Relaxed crystal structures

TaV3Se8 (P-6m2), relaxed in r2SCAN+rVV10:
{"group": "P-6m2", "cell": {"a": 3.374, "c": 25.527}, "sites": [["Ta", "1a", 0, 0, 0], ["V", "1d", "1/3", "2/3", 0.5], ["V", "2h", "1/3", "2/3", 0.2522], ["Se", "2g", 0, 0, 0.4384], ["Se", "2h", "1/3", "2/3", 0.0663], ["Se", "2i", "2/3", "1/3", 0.1905], ["Se", "2i", "2/3", "1/3", 0.3136]]}

TaTe2 (C2/m), relaxed in r2SCAN+rVV10:
{"group": "C2/m", "cell": {"a": 19.351, "b": 3.662, "c": 9.476, "beta": 134.31}, "sites": [["Ta", "2a", 0, 0, 0], ["Ta", "4i", 0.6389, 0, 0.9877], ["Te", "4i", 0.6475, 0, 0.281], ["Te", "4i", 0.295, 0, 0.2096], ["Te", "4i", 0.9942, 0, 0.2947]]}

CoTa2F12·2H2O (P-1), relaxed in r2SCAN+rVV10:
{"group": "P-1", "cell": {"a": 7.521, "b": 7.409, "c": 7.045, "alpha": 127.63, "beta": 119.47, "gamma": 85.38}, "sites": [["Co", "1a", 0, 0, 0], ["Ta", "1d", 0.5, 0, 0], ["Ta", "1c", 0, 0.5, 0], ["O", "2i", 0.2302, 0.1849, 0.4158], ["H", "2i", 0.3304, 0.3413, 0.5364], ["H", "2i", 0.2847, 0.1248, 0.5167], ["F", "2i", 0.2258, 0.0436, 0.9362], ["F", "2i", 0.974, 0.3259, 0.1123], ["F", "2i", 0.6351, 0.3328, 0.3288], ["F", "2i", 0.5231, 0.928, 0.2261], ["F", "2i", 0.298, 0.5382, 0.1659], ["F", "2i", 0.0607, 0.795, 0.3514]]}

CoTa2F12·2H2O (P-1), relaxed in r2SCAN+U+rVV10:
{"group": "P-1", "cell": {"a": 7.534, "b": 7.421, "c": 7.058, "alpha": 127.9, "beta": 119.39, "gamma": 85.24}, "sites": [["Co", "1a", 0, 0, 0], ["Ta", "1d", 0.5, 0, 0], ["Ta", "1c", 0, 0.5, 0], ["O", "2i", 0.2321, 0.1866, 0.4192], ["H", "2i", 0.3341, 0.3412, 0.5385], ["H", "2i", 0.2866, 0.1257, 0.5186], ["F", "2i", 0.2252, 0.041, 0.9335], ["F", "2i", 0.9756, 0.3274, 0.1139], ["F", "2i", 0.6322, 0.333, 0.3313], ["F", "2i", 0.521, 0.9252, 0.222], ["F", "2i", 0.2964, 0.5353, 0.1606], ["F", "2i", 0.064, 0.797, 0.3533]]}

RhTa2F12·2H2O (P-1), relaxed in r2SCAN+rVV10:
{"group": "P-1", "cell": {"a": 7.526, "b": 7.384, "c": 6.644, "alpha": 123.28, "beta": 117.29, "gamma": 91.33}, "sites": [["Rh", "1a", 0, 0, 0], ["Ta", "1d", 0.5, 0, 0], ["Ta", "1c", 0, 0.5, 0], ["O", "2i", 0.2303, 0.2033, 0.4371], ["H", "2i", 0.3082, 0.3626, 0.5289], ["H", "2i", 0.3344, 0.1413, 0.5047], ["F", "2i", 0.2286, 0.039, 0.9115], ["F", "2i", 0.9559, 0.3449, 0.1411], ["F", "2i", 0.6387, 0.3271, 0.3034], ["F", "2i", 0.5006, 0.9548, 0.2556], ["F", "2i", 0.2939, 0.5321, 0.1732], ["F", "2i", 0.0729, 0.7935, 0.3416]]}

Hg2TaF6 (P-31m), relaxed in r2SCAN+rVV10:
{"group": "P-31m", "cell": {"a": 4.902, "c": 6.979}, "sites": [["Ta", "1a", 0, 0, 0], ["Hg", "2d", "1/3", "2/3", 0.5], ["F", "6k", 0.3134, 0, 0.1618]]}

Hg2TaF6 (P-31c), relaxed in r2SCAN+rVV10:
{"group": "P-31c", "cell": {"a": 4.851, "c": 14.228}, "sites": [["Hg", "4f", "1/3", "2/3", 0.0185], ["Ta", "2a", 0, 0, 0.25], ["F", "12i", 0.001, 0.3167, 0.1705]]}

CoTa2F12·2H2O (P1), relaxed in r2SCAN+rVV10:
{"group": "P1", "cell": {"a": 5.664, "b": 9.264, "c": 11.367, "alpha": 70.3, "beta": 89.57, "gamma": 72.48}, "sites": [["Co", "1a", 0, 0, 0], ["Co", "1a", 0.0252, 0.9565, 0.5084], ["Ta", "1a", 0.5061, 0.9853, 0.2522], ["Ta", "1a", 0.5159, 0.9698, 0.7567], ["Ta", "1a", 0.7226, 0.4948, 0.613], ["Ta", "1a", 0.7316, 0.4659, 0.1261], ["O", "1a", 0.0026, 0.1812, 0.4621], ["O", "1a", 0.0602, 0.7711, 0.0833], ["O", "1a", 0.1218, 0.7212, 0.5717], ["O", "1a", 0.9081, 0.2342, 0.9305], ["H", "1a", 0.1121, 0.6545, 0.6572], ["H", "1a", 0.1134, 0.6568, 0.5202], ["H", "1a", 0.2042, 0.6796, 0.1313], ["H", "1a", 0.7407, 0.3054, 0.9289], ["H", "1a", 0.9142, 0.7349, 0.0874], ["H", "1a", 0.9728, 0.2246, 0.5301], ["H", "1a", 0.9984, 0.269, 0.3838], ["H", "1a", 0.998, 0.304, 0.8802], ["F", "1a", 0.2679, 0.9918, 0.1286], ["F", "1a", 0.2704, 0.9352, 0.6627], ["F", "1a", 0.2741, 0.9371, 0.3724], ["F", "1a", 0.2862, 0.9749, 0.8826], ["F", "1a", 0.358, 0.2035, 0.2302], ["F", "1a", 0.3792, 0.193, 0.6731], ["F", "1a", 0.4321, 0.5074, 0.2061], ["F", "1a", 0.4972, 0.5066, 0.4877], ["F", "1a", 0.508, 0.4629, 0.7408], ["F", "1a", 0.5447, 0.4516, 0.9945], ["F", "1a", 0.6239, 0.7212, 0.5709], ["F", "1a", 0.6469, 0.7001, 0.0678], ["F", "1a", 0.6603, 0.7633, 0.2916], ["F", "1a", 0.6703, 0.7461, 0.8194], ["F", "1a", 0.7009, 0.0333, 0.113], ["F", "1a", 0.7375, 0.9981, 0.8692], ["F", "1a", 0.7526, 0.9762, 0.6331], ["F", "1a", 0.7552, 0.9742, 0.3728], ["F", "1a", 0.8342, 0.2381, 0.2023], ["F", "1a", 0.8575, 0.2626, 0.6572], ["F", "1a", 0.9255, 0.4554, 0.2676], ["F", "1a", 0.9717, 0.4761, 0.7398], ["F", "1a", 0.9771, 0.5073, 0.502], ["F", "1a", 0.9988, 0.4717, 0.0278]]}

CoTa2F12·2H2O (P-1), relaxed in r2SCAN+rVV10:
{"group": "P-1", "cell": {"a": 5.016, "b": 5.679, "c": 8.745, "alpha": 90.4, "beta": 74.13, "gamma": 90.2}, "sites": [["Co", "1a", 0, 0, 0], ["Ta", "2i", 0.3574, 0.2123, 0.309], ["O", "2i", 0.1768, 0.3079, 0.9224], ["H", "2i", 0.3211, 0.3066, 0.8226], ["H", "2i", 0.2284, 0.4173, -0.0048], ["F", "2i", 0.0938, 0.0536, 0.2136], ["F", "2i", 0.63, 0.1676, 0.0955], ["F", "2i", 0.4849, 0.912, 0.3486], ["F", "2i", 0.2714, 0.4871, 0.2075], ["F", "2i", 0.6382, 0.3772, 0.3656], ["F", "2i", 0.0924, 0.2469, 0.5015]]}

CoTa2F12·2H2O (P-1), relaxed in r2SCAN+rVV10:
{"group": "P-1", "cell": {"a": 6.293, "b": 8.564, "c": 9.897, "alpha": 70.22, "beta": 87.49, "gamma": 86.05}, "sites": [["Co", "1a", 0, 0, 0], ["Co", "1f", 0.5, 0, 0.5], ["Ta", "2i", 0.2, 0.2901, 0.1778], ["Ta", "2i", 0.2527, 0.313, 0.6559], ["O", "2i", 0.2649, 0.8582, 0.0056], ["O", "2i", 0.2776, 0.8733, 0.4671], ["H", "2i", 0.1615, 0.83, 0.5354], ["H", "2i", 0.2479, 0.7559, 0.9866], ["H", "2i", 0.2786, 0.8232, 0.3929], ["H", "2i", 0.3514, 0.828, 0.0909], ["F", "2i", 0.0324, 0.6633, 0.4005], ["F", "2i", 0.0533, 0.2131, 0.3597], ["F", "2i", 0.066, 0.6464, 0.9121], ["F", "2i", 0.1419, 0.1922, 0.8489], ["F", "2i", 0.1534, 0.0754, 0.1525], ["F", "2i", 0.2271, 0.4998, 0.1903], ["F", "2i", 0.2445, 0.511, 0.6944], ["F", "2i", 0.2802, 0.0972, 0.6236], ["F", "2i", 0.3622, 0.4022, 0.4701], ["F", "2i", 0.3717, 0.3429, 0.0106], ["F", "2i", 0.4466, 0.1803, 0.2907], ["F", "2i", 0.4689, 0.7544, 0.262]]}

MgTa2F12·2H2O (P-1), no spin, relaxed in r2SCAN+rVV10:
{"group": "P-1", "cell": {"a": 6.477, "b": 8.635, "c": 9.831, "alpha": 69.92, "beta": 87.64, "gamma": 85.65}, "sites": [["Mg", "1a", 0, 0, 0], ["Mg", "1f", 0.5, 0, 0.5], ["Ta", "2i", 0.1913, 0.2844, 0.1788], ["Ta", "2i", 0.2506, 0.3104, 0.6541], ["O", "2i", 0.2551, 0.8475, 0.0115], ["O", "2i", 0.2855, 0.8633, 0.4718], ["H", "2i", 0.1647, 0.8309, 0.5344], ["H", "2i", 0.2451, 0.7496, 0.9862], ["H", "2i", 0.287, 0.8054, 0.4035], ["H", "2i", 0.3459, 0.8145, 0.0941], ["F", "2i", 0.0249, 0.6669, 0.4064], ["F", "2i", 0.0472, 0.2031, 0.36], ["F", "2i", 0.0662, 0.6407, 0.9116], ["F", "2i", 0.1415, 0.1745, 0.8429], ["F", "2i", 0.1352, 0.0771, 0.1451], ["F", "2i", 0.227, 0.4897, 0.1927], ["F", "2i", 0.2303, 0.5012, 0.7013], ["F", "2i", 0.2946, 0.1026, 0.6094], ["F", "2i", 0.3564, 0.4116, 0.4687], ["F", "2i", 0.3606, 0.3304, 0.0123], ["F", "2i", 0.4283, 0.1704, 0.2969], ["F", "2i", 0.4794, 0.7521, 0.2615]]}
